Relaxed structures from a DFT study of a Si dangling bond (backed by two Si and one O) near the interface of Al2O3 on Si(001)

They can include metastable forms and reference structures, such as a clean host or a free molecule. Learned potentials proposed many of the starting structures, and made any amorphous part.

A periodic cell (Al54H3O93Si104, net moment 1 μB), relaxed in HSE06:
254
Lattice="10.8885 0 0 0 10.8885 0 0.0498 0.3116 31.9149" pbc="T T T"
O 1.358 4.238 0.113
O 3.997 7.078 0.128
Si 5.089 5.922 0.527
Si 5.984 10.417 0.506
Si 8.355 2.578 0.554
Si 0.166 5.315 0.559
Si 10.672 0.448 0.689
Si 2.48 3.164 0.696
Si 3.011 8.24 0.734
Si 7.71 8.755 0.668
Si 6.85 1.328 1.841
Si 1.35 6.958 1.827
Si 9.515 4.168 1.901
Si 4.088 4.307 1.932
Si 6.768 6.972 1.862
Si 9.471 9.698 1.893
Si 1.389 1.54 1.993
Si 4.285 9.671 2.007
Si 5.49 2.827 3.141
Si 2.819 0.149 3.244
Si 8.163 5.591 3.186
Si 0.009 8.318 3.188
Si 10.856 2.86 3.34
Si 2.691 5.633 3.289
Si 8.185 0.135 3.354
Si 5.513 8.269 3.387
Si 4.136 1.536 4.6
Si 1.365 4.242 4.642
Si 6.817 4.21 4.551
Si 9.533 6.957 4.57
Si 1.394 9.673 4.562
Si 9.532 1.5 4.697
Si 4.076 6.945 4.668
Si 6.86 9.642 4.713
Si 0.05 0.129 5.97
Si 5.471 0.16 5.992
Si 2.752 2.874 5.967
Si 8.161 2.891 5.988
Si 5.464 5.559 5.953
Si 10.894 5.613 5.971
Si 2.726 8.329 5.981
Si 8.226 8.285 6.02
Si 1.397 1.499 7.333
Si 4.112 4.224 7.329
Si 9.542 4.245 7.337
Si 6.827 6.919 7.335
Si 1.379 6.964 7.344
Si 4.095 9.68 7.34
Si 9.59 9.668 7.346
Si 6.827 1.518 7.362
Si 2.741 0.139 8.707
Si 8.222 0.147 8.691
Si 0.018 2.863 8.683
Si 5.46 2.885 8.702
Si 2.761 5.592 8.682
Si 8.194 5.59 8.711
Si 0.042 8.326 8.714
Si 5.469 8.306 8.684
Si 4.106 1.509 10.037
Si 1.39 4.23 10.028
Si 9.554 6.981 10.05
Si 6.855 9.666 10.036
Si 9.561 1.506 10.085
Si 6.837 4.228 10.066
Si 4.124 6.94 10.065
Si 1.385 9.676 10.093
Si 5.514 0.178 11.36
Si 2.732 2.849 11.384
Si 8.168 2.858 11.436
Si 0.036 5.615 11.365
Si 5.527 5.614 11.438
Si 2.754 8.294 11.419
Si 8.202 8.321 11.435
Si 0.022 0.141 11.473
Si 4.153 4.178 12.688
Si 9.533 4.291 12.702
Si 4.178 9.686 12.669
Si 1.397 1.52 12.81
Si 6.823 1.484 12.832
Si 1.374 6.933 12.778
Si 9.514 9.682 12.847
Si 6.896 6.965 12.851
Si 2.817 5.52 14.004
Si 10.835 2.943 14.053
Si 5.524 8.423 14.099
Si 2.854 10.994 14.057
Si 5.444 2.866 14.16
Si 8.272 5.573 14.221
Si 10.873 8.276 14.161
Si 8.146 0.149 14.268
Si 4.15 6.968 15.258
Si 1.434 4.193 15.357
Si 1.439 9.672 15.358
Si 9.494 1.657 15.514
Si 6.828 4.197 15.527
Si 4.099 1.477 15.553
Si 9.595 6.943 15.68
Si 6.766 9.686 15.709
Si 0.464 0.608 16.396
Si 2.154 2.287 16.558
Si 5.695 5.906 16.641
Si 2.672 8.135 16.61
Si 0.517 5.807 16.756
Si 7.954 2.73 17.036
Si 7.974 8.106 17.021
Si 5.599 0.438 17.086
O 1.567 7.021 17.143
O 6.851 6.916 17.276
O 6.972 1.384 17.501
H 0.156 0.319 17.826
H 4.918 5.355 17.767
O 3.591 8.708 17.794
O 2.181 2.36 18.221
O 0.444 5.046 18.206
O 8.52 8.761 18.386
O 8.284 3.349 18.465
O 5.202 0.384 18.721
Al 1.069 3.63 19.248
Al 1.616 0.859 19.283
O 1.493 10.039 19.287
Al 7.032 0.893 19.402
Al 3.733 8.268 19.453
O 8.789 0.61 19.603
O 2.505 4.67 19.606
O 5.432 7.611 19.62
O 0.35 2.055 19.684
O 5.415 4.705 19.83
Al 1.164 6.049 19.753
O 7.924 5.613 19.863
Al 8.651 9.635 19.927
O 2.248 7.478 19.998
Al 7.642 3.776 20.141
Al 6.263 6.154 20.054
O 10.695 7.205 20.095
O 6.588 2.299 20.31
O 6.914 10.168 20.304
Al 4.451 0.22 20.405
Al 0.86 8.784 20.355
O 2.906 1.062 20.497
Al 9.839 1.6 20.628
Al 3.91 4.429 20.586
O 0.282 4.677 20.574
Al 9.126 6.631 20.704
O 4.291 9.414 20.683
O 10.171 9.624 20.809
Al 6.027 8.727 20.964
O 8.083 8.108 21.082
O 9.075 3.129 21.156
O 4.145 3.035 21.635
O 6.124 6.604 21.8
O 5.24 0.734 21.915
O 10.625 0.927 22.04
O 3.421 5.496 22.016
Al 2.826 1.904 22.056
Al 5.864 2.5 22.062
O 6.941 4.054 22.056
Al 10.448 4.44 22.145
O 1.383 9.205 22.114
O 9.095 5.691 22.23
O 1.544 3.113 22.383
Al 10.652 10.033 22.517
O 6.223 9.141 22.73
Al 4.669 6.466 22.762
O 7.375 1.67 22.906
Al 8.216 8.444 22.884
Al 6.675 10.933 22.906
Al 8.338 3.12 22.963
Al 2.185 4.642 22.981
O 0.731 5.604 23.055
Al 7.236 5.574 23.1
O 10.005 8.303 23.183
O 2.188 0.886 23.327
O 3.994 7.967 23.259
O 8.356 10.215 23.253
O 10.084 3.165 23.432
Al 2.437 8.768 23.409
Al 0.444 1.805 23.504
Al 10.917 6.991 23.948
O 5.305 2.731 23.971
O 5.499 5.567 23.996
O 7.666 7.151 23.955
O 10.757 10.823 24.242
O 7.978 4.351 24.305
Al 4.992 9.178 24.273
O 2.998 4.143 24.442
O 5.738 10.828 24.492
O 1.478 7.84 24.574
Al 4.762 4.201 24.708
O 3.21 9.753 24.723
Al 9.145 10.478 24.835
Al 2.162 0.446 25.085
Al 5.096 1.425 25.092
O 1.064 2.056 25.288
O 10.282 6.149 25.361
Al 8.894 5.063 25.591
Al 7.415 7.682 25.643
O 5.726 8.295 25.642
O 3.466 1.575 25.692
O 8.573 9.042 25.696
Al 2.343 3.15 25.855
O 8.556 0.592 26.191
Al 2.021 8.444 26.194
O 7.745 6.102 26.436
O 1.461 10.229 26.445
O 4.507 4.335 26.485
O 5.895 2.012 26.57
O 1.866 4.893 26.597
O 9.886 4.228 26.82
O 3.488 7.435 26.751
Al 0.294 5.75 26.928
Al 3.419 5.704 27.062
Al 7.373 1.368 27.192
O 0.822 7.525 27.181
Al 5.209 8.113 27.412
Al 8.246 9.76 27.352
O 2.764 2.877 27.735
Al 4.75 2.863 27.684
O 7.271 8.29 27.667
Al 0.438 10.87 27.756
O 9.957 9.737 27.943
Al 9.696 2.989 28.01
O 7.988 2.644 28.186
O 5.678 6.543 28.248
Al 7.639 6.591 28.158
O 7.073 10.885 28.228
O 10.659 1.54 28.343
O 4.71 9.424 28.377
O 9.459 6.891 28.521
Al 10.656 8.146 28.47
O 0.532 5.236 28.694
O 4.459 1.356 28.788
Al 1.932 4.204 28.824
O 3.345 5.282 28.837
Al 2.735 1.552 28.971
O 5.626 3.783 28.955
O 1.819 10.959 28.954
Al 5.475 10.747 29.129
O 7.985 5.226 29.279
Al 5.027 5.408 29.409
Al 7.308 3.642 29.532
Al 9.83 5.421 29.623
O 9.93 3.521 29.695
O 1.7 2.725 29.913
O 0.562 8.617 29.871
Al 10.894 2.098 30.19
Al 1.402 9.96 30.39
O 5.704 10.898 30.85
O 0.403 0.457 31.046
O 5.54 5.595 31.023
O 7.54 3.174 31.157
O 10.257 6.034 31.182
H 8.183 8.682 31.205
O 2.596 9.607 31.528
O 9.781 1.999 31.899

A periodic cell (Al108H7O186Si208, charge +1), relaxed in HSE06:
509
Lattice="10.8885 10.8885 0 -10.8885 10.8885 0 0.0498 0.3116 31.9149" pbc="T T T"
O -1.165 1.702 0
O -6.889 7.089 0.123
O 3.979 7.092 0.123
O 1.405 15.108 0.086
O 1.315 4.253 0.237
Si -5.813 5.92 0.533
Si 5.1 5.968 0.497
Si -4.897 10.415 0.504
Si 5.978 10.425 0.5
Si -2.529 13.476 0.544
Si 0.206 16.174 0.541
Si -2.551 2.583 0.554
Si 0.09 5.376 0.596
Si -0.262 0.439 0.668
Si -7.882 8.239 0.737
Si 2.999 8.265 0.723
Si -3.172 8.758 0.667
Si 7.703 8.765 0.651
Si -0.21 11.353 0.672
Si 2.526 14.063 0.721
Si 2.307 3.311 1.083
Si 1.329 6.995 1.821
Si -4.016 12.211 1.831
Si 6.841 12.225 1.841
Si 1.355 17.835 1.82
Si -1.419 4.184 1.915
Si 4.168 4.322 1.936
Si -4.127 6.978 1.854
Si 6.778 6.98 1.854
Si -1.412 9.714 1.883
Si 9.461 9.688 1.895
Si -1.352 15.053 1.889
Si 1.342 1.451 2.045
Si -6.594 9.658 2.005
Si 4.28 9.674 2.006
Si 1.398 12.436 1.985
Si 4.079 15.227 1.981
Si -2.752 5.607 3.212
Si -0.001 8.339 3.205
Si 2.816 11.041 3.248
Si -5.371 13.687 3.162
Si 5.488 13.726 3.158
Si -2.713 16.474 3.172
Si 0.013 19.196 3.182
Si 2.654 5.632 3.275
Si -8.045 11.006 3.276
Si 8.175 11.024 3.35
Si -0.022 13.746 3.34
Si 2.686 16.54 3.321
Si -0.059 2.885 3.354
Si -5.372 8.265 3.397
Si 5.512 8.267 3.378
Si -2.695 11.025 3.361
Si -4.053 15.097 4.55
Si -4.078 4.211 4.57
Si -1.362 6.966 4.577
Si -9.497 9.655 4.574
Si 1.398 9.678 4.569
Si -6.751 12.421 4.616
Si 4.132 12.426 4.605
Si -1.358 17.845 4.567
Si -1.364 1.487 4.703
Si 1.355 4.243 4.658
Si 4.086 6.928 4.655
Si -6.81 6.952 4.687
Si -4.024 9.642 4.713
Si 6.856 9.638 4.712
Si -1.342 12.388 4.697
Si 1.36 15.133 4.653
Si 0.052 0.122 5.975
Si -2.726 2.894 5.996
Si 2.751 2.872 5.976
Si 5.471 5.547 5.953
Si -5.428 5.559 5.973
Si -0.005 5.622 5.982
Si -8.16 8.327 6.002
Si -2.665 8.288 6.032
Si 2.723 8.315 5.973
Si 8.225 8.282 6.019
Si -5.412 11.043 6.003
Si 0.054 11.016 5.982
Si 5.467 11.046 5.992
Si -2.716 13.775 5.991
Si 2.749 13.762 5.976
Si -0.001 16.502 5.979
Si 1.394 1.496 7.338
Si -1.347 4.244 7.346
Si 4.114 4.223 7.332
Si -4.061 6.92 7.344
Si 6.827 6.918 7.334
Si 1.379 6.963 7.349
Si 4.097 9.669 7.334
Si 9.587 9.663 7.347
Si 1.398 12.387 7.341
Si -1.348 15.133 7.344
Si 4.107 15.11 7.339
Si -6.793 9.683 7.351
Si -1.296 9.668 7.352
Si -4.056 12.407 7.364
Si 6.827 12.401 7.362
Si 1.374 17.849 7.352
Si 0.019 2.862 8.691
Si -2.695 5.591 8.721
Si 2.762 5.59 8.688
Si -5.419 8.306 8.694
Si 0.042 8.325 8.721
Si 5.47 8.302 8.686
Si -8.147 11.029 8.717
Si -2.666 11.035 8.699
Si 2.742 11.019 8.707
Si 8.22 11.032 8.695
Si -5.428 13.77 8.707
Si 0.019 13.75 8.691
Si 5.46 13.769 8.706
Si -2.697 16.477 8.717
Si 2.758 16.477 8.693
Si 0.039 19.213 8.72
Si 1.392 4.227 10.032
Si -4.031 9.665 10.041
Si 6.856 9.661 10.037
Si -6.781 12.397 10.042
Si 4.109 12.389 10.036
Si 1.388 15.115 10.035
Si -1.329 1.503 10.087
Si -4.053 4.225 10.068
Si -6.766 6.939 10.068
Si 4.124 6.938 10.067
Si -1.333 6.979 10.055
Si -9.506 9.675 10.096
Si 1.386 9.673 10.097
Si -1.327 12.394 10.09
Si -4.054 15.116 10.069
Si -1.338 17.868 10.054
Si 2.734 2.847 11.391
Si -2.72 2.857 11.439
Si -5.363 5.61 11.441
Si 0.037 5.612 11.371
Si -8.136 8.293 11.422
Si -2.685 8.32 11.443
Si 2.754 8.292 11.423
Si 8.201 8.319 11.443
Si -5.375 11.063 11.366
Si 5.514 11.061 11.364
Si -2.722 13.746 11.44
Si 2.734 13.73 11.386
Si -5.364 16.499 11.443
Si 0.033 16.501 11.37
Si 0.02 0.139 11.477
Si 0.022 11.027 11.477
Si -1.355 4.289 12.702
Si -6.712 9.683 12.671
Si 4.178 9.682 12.671
Si -6.736 15.066 12.693
Si 4.152 15.062 12.688
Si -1.358 15.178 12.704
Si 1.396 1.517 12.813
Si 1.375 6.931 12.782
Si 9.513 9.681 12.85
Si -4.067 12.373 12.833
Si 1.397 12.404 12.813
Si 6.822 12.371 12.831
Si 1.372 17.821 12.78
Si -3.993 6.961 12.852
Si -1.373 9.681 12.851
Si -3.994 17.85 12.854
Si 2.817 5.518 14.009
Si 2.815 16.405 14.004
Si -0.055 2.942 14.056
Si -5.368 8.42 14.101
Si 5.52 8.42 14.104
Si -8.034 10.989 14.059
Si 2.855 10.988 14.06
Si -0.056 13.83 14.055
Si -2.614 5.57 14.223
Si -0.016 8.275 14.165
Si -5.445 13.755 14.166
Si 5.444 13.754 14.163
Si -2.616 16.458 14.225
Si -0.017 19.164 14.164
Si -2.744 11.037 14.271
Si 8.144 11.037 14.271
Si -6.739 6.962 15.256
Si 4.149 6.964 15.261
Si 1.436 4.187 15.359
Si -9.45 9.666 15.358
Si 1.44 9.665 15.359
Si 1.435 15.076 15.357
Si -1.395 1.654 15.514
Si -1.397 12.543 15.515
Si -4.057 15.085 15.527
Si 6.833 15.083 15.523
Si -6.791 12.363 15.551
Si 4.098 12.364 15.55
Si -1.292 6.939 15.68
Si -4.124 9.684 15.707
Si 6.765 9.686 15.709
Si -1.293 17.828 15.679
Si 0.46 0.599 16.398
Si 0.461 11.488 16.396
Si -5.193 5.901 16.639
Si 5.695 5.903 16.643
Si 2.672 8.13 16.616
Si -8.736 13.17 16.559
Si 2.152 13.171 16.557
Si 2.673 19.018 16.611
Si 0.517 5.801 16.76
Si 0.517 16.691 16.757
Si -2.916 8.103 17.021
Si -2.936 13.616 17.039
Si 7.956 13.616 17.036
Si -2.915 18.993 17.021
O 1.566 7.015 17.147
Si -5.291 11.323 17.085
Si 5.598 11.326 17.085
O 1.567 17.904 17.143
O -4.039 6.912 17.274
O -4.04 17.804 17.277
O -3.921 12.271 17.5
O 6.971 12.273 17.499
H 0.146 0.308 17.825
H 4.919 5.348 17.767
O -7.299 8.708 17.793
O 3.589 8.708 17.797
H 0.15 11.196 17.824
H 4.92 16.231 17.762
O 2.183 2.355 18.22
O 0.44 5.041 18.209
O 2.179 13.246 18.218
O 0.438 15.932 18.206
O -2.374 8.756 18.387
O 8.52 8.76 18.385
O -2.602 3.349 18.463
O -2.607 14.234 18.467
O -5.687 11.265 18.719
O 5.202 11.271 18.719
Al 1.074 3.626 19.247
Al 1.066 14.515 19.245
O -9.395 10.035 19.285
O 1.49 10.035 19.286
Al -9.271 11.743 19.284
Al 1.614 11.744 19.282
Al -3.859 11.778 19.401
Al 7.033 11.782 19.4
Al -7.155 8.265 19.451
Al 3.732 8.268 19.456
O 2.51 4.669 19.597
O -5.456 7.61 19.611
O 5.43 7.609 19.621
O -2.102 11.495 19.6
O 8.79 11.5 19.601
O 2.502 15.556 19.602
O 0.353 2.052 19.686
O 0.348 12.941 19.682
Al 1.167 6.045 19.752
O -5.467 15.589 19.829
O 5.411 15.591 19.828
Al 1.163 16.934 19.753
O -2.968 5.612 19.858
Al -2.241 9.635 19.927
Al 8.652 9.637 19.925
O -2.965 16.5 19.86
Al -4.629 6.152 20.045
O 2.248 7.476 20
O 2.248 18.363 19.996
Al -3.244 3.776 20.137
O -0.194 7.2 20.092
Al -3.254 14.663 20.14
Al -4.624 17.042 20.052
O -0.194 18.092 20.095
O -3.978 10.168 20.31
O 6.915 10.17 20.302
O -4.304 13.183 20.31
O 6.589 13.189 20.308
Al 0.857 8.78 20.352
Al -6.437 11.099 20.404
Al 4.451 11.108 20.402
Al 0.86 19.669 20.352
O -7.98 11.944 20.496
O 2.906 11.949 20.492
Al -1.048 1.6 20.628
Al 3.912 4.426 20.58
O 0.296 4.671 20.58
Al -1.053 12.487 20.624
Al 3.906 15.314 20.583
O 0.283 15.561 20.575
Al -1.767 6.634 20.696
O -6.598 9.405 20.686
O 4.292 9.414 20.683
Al -1.764 17.52 20.7
O -0.72 9.619 20.807
O -0.716 20.514 20.807
Al -4.861 8.719 20.964
Al 6.028 8.729 20.959
O -2.809 8.108 21.079
O -2.807 18.997 21.077
O -1.812 3.132 21.153
O -1.818 14.016 21.155
O -6.742 13.922 21.631
O 4.144 13.922 21.634
O -4.768 6.609 21.792
O 6.126 6.599 21.8
O -5.657 11.62 21.917
O 5.24 11.623 21.913
O -0.267 0.927 22.043
O 3.42 5.491 22.013
O -0.269 11.813 22.036
O 3.417 16.382 22.014
Al -0.448 4.445 22.14
O 1.38 9.199 22.111
Al -8.051 12.782 22.057
Al 2.826 12.787 22.052
Al -5.027 13.385 22.059
Al 5.864 13.389 22.058
O -3.95 14.939 22.055
O 6.942 14.943 22.053
Al -0.448 15.327 22.141
O 1.383 20.089 22.111
O -1.797 5.694 22.224
O -1.797 16.58 22.228
O 1.553 3.1 22.392
O 1.545 13.995 22.388
Al -0.237 10.031 22.513
Al -0.234 20.92 22.515
O -4.669 9.136 22.731
O 6.226 9.141 22.726
Al 4.669 6.461 22.757
Al 4.666 17.354 22.754
Al -2.674 8.442 22.88
Al 8.215 8.445 22.879
Al -4.219 10.928 22.904
Al 6.678 10.933 22.903
O -3.521 12.556 22.909
O 7.375 12.559 22.904
Al -2.551 3.12 22.961
Al 2.182 4.639 22.978
Al -2.555 14.004 22.961
Al 2.181 15.529 22.979
Al -3.654 5.574 23.094
O 0.728 5.6 23.055
Al -3.654 16.462 23.093
O 0.727 16.488 23.053
O -0.887 8.302 23.184
O -0.885 19.191 23.178
O -6.897 7.965 23.259
O 3.997 7.965 23.252
O -2.539 10.211 23.253
O 8.357 10.215 23.258
O -8.695 11.763 23.325
O 2.184 11.763 23.316
O -0.804 3.17 23.428
Al -8.455 8.763 23.407
Al 2.437 8.761 23.401
O -0.809 14.052 23.43
Al 0.45 1.814 23.492
Al 0.44 12.692 23.495
Al 0.028 6.989 23.945
Al 0.027 17.879 23.939
O -3.223 7.148 23.952
O -5.596 13.617 23.969
O 5.305 13.624 23.968
O -5.392 16.456 23.996
O 5.499 16.459 23.988
O -3.222 18.04 23.952
O -0.135 10.818 24.238
O -0.121 21.7 24.244
O -2.909 4.352 24.303
Al -5.899 9.171 24.274
Al 4.993 9.177 24.265
O -2.915 15.24 24.301
O 2.992 4.154 24.45
O 2.995 15.041 24.448
O -5.161 10.823 24.49
O 5.739 10.827 24.487
O 1.48 7.833 24.57
O 1.476 18.722 24.571
O -7.689 9.738 24.738
O 3.209 9.744 24.72
Al -6.129 15.09 24.705
Al 4.764 15.095 24.703
Al -1.745 10.469 24.83
Al 9.154 10.475 24.836
Al -8.742 11.328 25.079
Al 2.161 11.326 25.07
Al -5.806 12.307 25.085
Al 5.099 12.313 25.083
O 1.057 2.056 25.281
O 1.062 12.937 25.282
O -0.603 6.149 25.363
O -0.607 17.043 25.356
Al -1.994 5.066 25.589
Al -3.476 7.678 25.637
Al 7.417 7.687 25.636
O -5.161 8.293 25.646
O 5.73 8.3 25.638
Al -1.997 15.959 25.58
O -2.315 9.034 25.698
O 8.581 9.041 25.703
O -7.434 12.458 25.689
O 3.466 12.454 25.67
Al 2.341 3.14 25.847
Al 2.347 14.023 25.84
Al 2.025 8.445 26.183
O -2.335 11.468 26.189
O 8.565 11.479 26.197
Al 2.028 19.338 26.183
O -3.145 6.102 26.436
O 1.457 10.226 26.432
O -3.139 16.999 26.434
O -9.428 10.233 26.452
O -6.379 15.219 26.486
O 4.521 15.232 26.48
O 1.867 4.881 26.624
O -5.004 12.887 26.565
O 5.895 12.898 26.567
O 1.865 15.768 26.626
O 3.492 7.435 26.744
O -1.004 4.236 26.829
O -1.006 15.121 26.805
O 3.49 18.324 26.751
Al 0.292 5.756 26.932
Al 0.289 16.649 26.919
Al 3.428 5.706 27.054
Al 3.43 16.593 27.056
O 0.829 7.526 27.184
Al -3.523 12.247 27.181
Al 7.373 12.256 27.189
O 0.822 18.421 27.178
Al -5.677 8.113 27.417
Al 5.212 8.12 27.405
Al -2.642 9.756 27.351
Al 8.248 9.764 27.354
O -3.62 8.29 27.676
O 7.267 8.299 27.671
Al 0.426 10.872 27.729
Al -6.132 13.749 27.681
O -8.13 13.754 27.733
O 2.784 13.756 27.704
Al 4.75 13.753 27.677
Al -10.448 10.874 27.755
O -0.931 9.732 27.943
Al -1.19 2.991 28.011
Al -1.207 13.877 27.982
O -0.93 20.637 27.957
O 5.68 6.546 28.237
Al -3.252 6.59 28.157
O -3.814 10.884 28.231
O 7.07 10.889 28.229
O -2.914 13.537 28.162
O 7.995 13.527 28.19
Al -3.248 17.49 28.154
O -0.198 1.56 28.343
O -5.21 6.543 28.26
O -0.258 12.422 28.316
O -6.18 9.423 28.386
O 4.705 9.422 28.38
O -1.425 6.888 28.516
Al -0.228 8.145 28.471
O -1.437 17.796 28.533
Al -0.229 19.038 28.471
O 0.536 5.238 28.705
O 0.512 16.133 28.684
Al 1.941 4.206 28.786
O 3.354 5.28 28.832
O -6.423 12.247 28.796
O 4.451 12.244 28.787
Al 1.917 15.098 28.755
O 3.342 16.164 28.828
O 1.804 10.958 28.933
Al 2.722 12.441 28.943
O -9.069 10.965 28.965
Al -8.146 12.44 28.968
O -5.258 14.667 28.957
O 5.625 14.67 28.953
Al -5.409 10.745 29.128
Al 5.468 10.75 29.122
O -2.9 5.223 29.279
O -2.914 16.125 29.28
Al 5.037 5.406 29.389
Al 5.016 16.291 29.411
Al -3.567 14.53 29.521
Al 7.301 14.531 29.525
Al -1.06 5.421 29.612
Al -1.064 16.312 29.614
O -0.944 3.521 29.701
O -0.992 14.406 29.673
O 1.657 13.619 29.838
O 0.555 8.606 29.885
O 0.563 19.504 29.879
O 1.748 2.742 29.952
Al 0.041 2.112 30.175
Al -0.012 12.988 30.151
Al -9.486 9.959 30.391
Al 1.391 9.966 30.371
O 5.698 10.901 30.847
O -5.19 10.902 30.854
O -10.488 11.359 31.047
O 0.4 11.356 31.029
O -5.364 16.491 31.014
O 5.512 16.459 31.036
O -0.647 6.037 31.177
H -2.701 8.686 31.203
H 8.183 8.691 31.191
O -3.362 14.071 31.158
O 7.534 14.065 31.152
O -0.612 16.896 31.18
O 2.586 9.63 31.521
O -8.308 9.626 31.553
H 3.367 13.733 31.552
O -1.112 12.894 31.887
